Relaxed structures: PtNO2F6

Hydrostatic pressure was applied to PtNO2F6. The atoms and the lattice relaxed at each pressure.

PtNO2F6 (Cmmm), spin-polarized, relaxed in r2SCAN+D3(BJ) (our DFT code) (doubtful: two programs disagree under rVV10):
{"group": "Cmmm", "cell": {"a": 6.662, "b": 6.884, "c": 5.547}, "sites": [["F", "4g", 0.2172, 0.5, 0], ["F", "8n", 0, 0.1927, 0.2458], ["N", "2c", 0, 0.5, 0.5], ["O", "4h", 0.1673, 0.5, 0.5], ["Pt", "2a", 0, 0, 0]]}

PtNO2F6 (Cmmm), spin-polarized, relaxed in rVV10 (our DFT code) (doubtful: two programs disagree under rVV10):
{"group": "Cmmm", "cell": {"a": 6.65, "b": 7.011, "c": 5.554}, "sites": [["F", "4g", 0.21, 0.5, 0], ["F", "8n", 0, 0.1918, 0.2503], ["N", "2c", 0, 0.5, 0.5], ["O", "4h", 0.1701, 0.5, 0.5], ["Pt", "2a", 0, 0, 0]]}

PtNO2F6 (Cmmm), spin-polarized, relaxed in optPBE-vdW (VASP):
{"group": "Cmmm", "cell": {"a": 6.685, "b": 7.076, "c": 5.608}, "sites": [["F", "4g", 0.2116, 0.5, 0], ["F", "8n", 0, 0.1899, 0.2482], ["N", "2c", 0, 0.5, 0.5], ["O", "4h", 0.1707, 0.5, 0.5], ["Pt", "2a", 0, 0, 0]]}

PtNO2F6 (Cmmm), spin-polarized, relaxed in HSE06+D3(BJ) (our DFT code) (doubtful: it relaxed to a cell whose proportions differ from the given one's by over 8%):
{"group": "Cmmm", "cell": {"a": 6.845, "b": 7.212, "c": 5.611}, "sites": [["F", "4i", 0, 0.2576, 0], ["F", "8o", 0.194, 0, 0.24], ["N", "2c", 0, 0.5, 0.5], ["O", "4j", 0, 0.3468, 0.5], ["Pt", "2a", 0, 0, 0]]}

PtNO2F6 (Cmmm), spin-polarized, relaxed in LDA (SIESTA) (doubtful):
{"group": "Cmmm", "cell": {"a": 6.23, "b": 6.74, "c": 5.358}, "sites": [["F", "4g", 0.1977, 0.5, 0], ["F", "8n", 0, 0.193, 0.256], ["N", "2c", 0, 0.5, 0.5], ["O", "4h", 0.184, 0.5, 0.5], ["Pt", "2a", 0, 0, 0]]}

PtNO2F6 (Cmmm), at 1.5 GPa, spin-polarized, relaxed in optPBE-vdW (VASP):
{"group": "Cmmm", "cell": {"a": 6.501, "b": 6.974, "c": 5.553}, "sites": [["F", "4g", 0.2041, 0.5, 0], ["F", "8n", 0, 0.1919, 0.2508], ["N", "2c", 0, 0.5, 0.5], ["O", "4h", 0.1755, 0.5, 0.5], ["Pt", "2a", 0, 0, 0]]}

PtNO2F6 (Cmmm), at 1.5 GPa, spin-polarized, relaxed in HSE06+D3(BJ) (our DFT code):
{"group": "Cmmm", "cell": {"a": 6.654, "b": 6.832, "c": 5.547}, "sites": [["F", "4g", 0.2212, 0.5, 0], ["F", "8n", 0, 0.1926, 0.2443], ["N", "2c", 0, 0.5, 0.5], ["O", "4h", 0.166, 0.5, 0.5], ["Pt", "2a", 0, 0, 0]]}

PtNO2F6 (Cmmm), at 1.5 GPa, spin-polarized, relaxed in LDA (SIESTA) (doubtful):
{"group": "Cmmm", "cell": {"a": 6.149, "b": 6.67, "c": 5.323}, "sites": [["F", "4g", 0.1942, 0.5, 0], ["F", "8n", 0, 0.1946, 0.2576], ["N", "2c", 0, 0.5, 0.5], ["O", "4h", 0.1864, 0.5, 0.5], ["Pt", "2a", 0, 0, 0]]}

PtNO2F6 (Cmmm), at 3 GPa, spin-polarized, relaxed in r2SCAN+D3(BJ) (our DFT code) (doubtful: two programs disagree under rVV10):
{"group": "Cmmm", "cell": {"a": 6.305, "b": 6.751, "c": 5.437}, "sites": [["F", "4g", 0.2019, 0.5, 0], ["F", "8n", 0, 0.1949, 0.251], ["N", "2c", 0, 0.5, 0.5], ["O", "4h", 0.1767, 0.5, 0.5], ["Pt", "2a", 0, 0, 0]]}

PtNO2F6 (Cmmm), at 3 GPa, spin-polarized, relaxed in rVV10 (our DFT code) (doubtful: two programs disagree under rVV10):
{"group": "Cmmm", "cell": {"a": 6.342, "b": 6.848, "c": 5.463}, "sites": [["F", "4g", 0.1974, 0.5, 0], ["F", "8n", 0, 0.195, 0.2546], ["N", "2c", 0, 0.5, 0.5], ["O", "4h", 0.1782, 0.5, 0.5], ["Pt", "2a", 0, 0, 0]]}

PtNO2F6 (Cmmm), at 3 GPa, spin-polarized, relaxed in optPBE-vdW (VASP):
{"group": "Cmmm", "cell": {"a": 6.386, "b": 6.89, "c": 5.507}, "sites": [["F", "4g", 0.1995, 0.5, 0], ["F", "8n", 0, 0.1937, 0.2528], ["N", "2c", 0, 0.5, 0.5], ["O", "4h", 0.1785, 0.5, 0.5], ["Pt", "2a", 0, 0, 0]]}

PtNO2F6 (Cmmm), at 3 GPa, spin-polarized, relaxed in HSE06+D3(BJ) (our DFT code):
{"group": "Cmmm", "cell": {"a": 6.433, "b": 6.777, "c": 5.497}, "sites": [["F", "4g", 0.2121, 0.5, 0], ["F", "8n", 0, 0.1934, 0.247], ["N", "2c", 0, 0.5, 0.5], ["O", "4h", 0.1716, 0.5, 0.5], ["Pt", "2a", 0, 0, 0]]}

PtNO2F6 (Cmmm), at 3 GPa, spin-polarized, relaxed in LDA (SIESTA) (doubtful):
{"group": "Cmmm", "cell": {"a": 6.093, "b": 6.61, "c": 5.292}, "sites": [["F", "4g", 0.1919, 0.5, 0], ["F", "8n", 0, 0.1959, 0.2591], ["N", "2c", 0, 0.5, 0.5], ["O", "4h", 0.188, 0.5, 0.5], ["Pt", "2a", 0, 0, 0]]}

PtNO2F6 (Cmmm), at 4.5 GPa, spin-polarized, relaxed in r2SCAN+D3(BJ) (our DFT code) (doubtful: two programs disagree under rVV10):
{"group": "Cmmm", "cell": {"a": 6.22, "b": 6.695, "c": 5.396}, "sites": [["F", "4g", 0.1983, 0.5, 0], ["F", "8n", 0, 0.1961, 0.2528], ["N", "2c", 0, 0.5, 0.5], ["O", "4h", 0.179, 0.5, 0.5], ["Pt", "2a", 0, 0, 0]]}

PtNO2F6 (Cmmm), at 4.5 GPa, spin-polarized, relaxed in rVV10 (our DFT code) (doubtful: two programs disagree under rVV10):
{"group": "Cmmm", "cell": {"a": 6.261, "b": 6.785, "c": 5.426}, "sites": [["F", "4g", 0.1942, 0.5, 0], ["F", "8n", 0, 0.1962, 0.2562], ["N", "2c", 0, 0.5, 0.5], ["O", "4h", 0.1804, 0.5, 0.5], ["Pt", "2a", 0, 0, 0]]}

PtNO2F6 (Cmmm), at 4.5 GPa, spin-polarized, relaxed in optPBE-vdW (VASP):
{"group": "Cmmm", "cell": {"a": 6.303, "b": 6.821, "c": 5.467}, "sites": [["F", "4g", 0.1962, 0.5, 0], ["F", "8n", 0, 0.1951, 0.2545], ["N", "2c", 0, 0.5, 0.5], ["O", "4h", 0.1808, 0.5, 0.5], ["Pt", "2a", 0, 0, 0]]}

PtNO2F6 (Cmmm), at 4.5 GPa, spin-polarized, relaxed in HSE06+D3(BJ) (our DFT code):
{"group": "Cmmm", "cell": {"a": 6.309, "b": 6.717, "c": 5.455}, "sites": [["F", "4g", 0.2069, 0.5, 0], ["F", "8n", 0, 0.1945, 0.249], ["N", "2c", 0, 0.5, 0.5], ["O", "4h", 0.1749, 0.5, 0.5], ["Pt", "2a", 0, 0, 0]]}

PtNO2F6 (Cmmm), at 4.5 GPa, spin-polarized, relaxed in LDA (SIESTA) (doubtful):
{"group": "Cmmm", "cell": {"a": 6.038, "b": 6.559, "c": 5.266}, "sites": [["F", "4g", 0.1897, 0.5, 0], ["F", "8n", 0, 0.197, 0.2603], ["N", "2c", 0, 0.5, 0.5], ["O", "4h", 0.1896, 0.5, 0.5], ["Pt", "2a", 0, 0, 0]]}

PtNO2F6 (Cmmm), at 6 GPa, spin-polarized, relaxed in r2SCAN+D3(BJ) (our DFT code):
{"group": "Cmmm", "cell": {"a": 6.156, "b": 6.645, "c": 5.36}, "sites": [["F", "4g", 0.1956, 0.5, 0], ["F", "8n", 0, 0.1971, 0.2543], ["N", "2c", 0, 0.5, 0.5], ["O", "4h", 0.1808, 0.5, 0.5], ["Pt", "2a", 0, 0, 0]]}

PtNO2F6 (Cmmm), at 6 GPa, spin-polarized, relaxed in rVV10 (our DFT code):
{"group": "Cmmm", "cell": {"a": 6.199, "b": 6.73, "c": 5.393}, "sites": [["F", "4g", 0.1917, 0.5, 0], ["F", "8n", 0, 0.1973, 0.2576], ["N", "2c", 0, 0.5, 0.5], ["O", "4h", 0.1822, 0.5, 0.5], ["Pt", "2a", 0, 0, 0]]}

PtNO2F6 (Cmmm), at 6 GPa, spin-polarized, relaxed in optPBE-vdW (VASP):
{"group": "Cmmm", "cell": {"a": 6.237, "b": 6.762, "c": 5.432}, "sites": [["F", "4g", 0.1936, 0.5, 0], ["F", "8n", 0, 0.1964, 0.256], ["N", "2c", 0, 0.5, 0.5], ["O", "4h", 0.1827, 0.5, 0.5], ["Pt", "2a", 0, 0, 0]]}

PtNO2F6 (Cmmm), at 6 GPa, spin-polarized, relaxed in HSE06+D3(BJ) (our DFT code):
{"group": "Cmmm", "cell": {"a": 6.221, "b": 6.662, "c": 5.418}, "sites": [["F", "4g", 0.2032, 0.5, 0], ["F", "8n", 0, 0.1955, 0.2507], ["N", "2c", 0, 0.5, 0.5], ["O", "4h", 0.1773, 0.5, 0.5], ["Pt", "2a", 0, 0, 0]]}

PtNO2F6 (Cmmm), at 6 GPa, spin-polarized, relaxed in LDA (SIESTA) (doubtful):
{"group": "Cmmm", "cell": {"a": 6.0, "b": 6.51, "c": 5.242}, "sites": [["F", "4g", 0.1882, 0.5, 0], ["F", "8n", 0, 0.198, 0.2613], ["N", "2c", 0, 0.5, 0.5], ["O", "4h", 0.1908, 0.5, 0.5], ["Pt", "2a", 0, 0, 0]]}
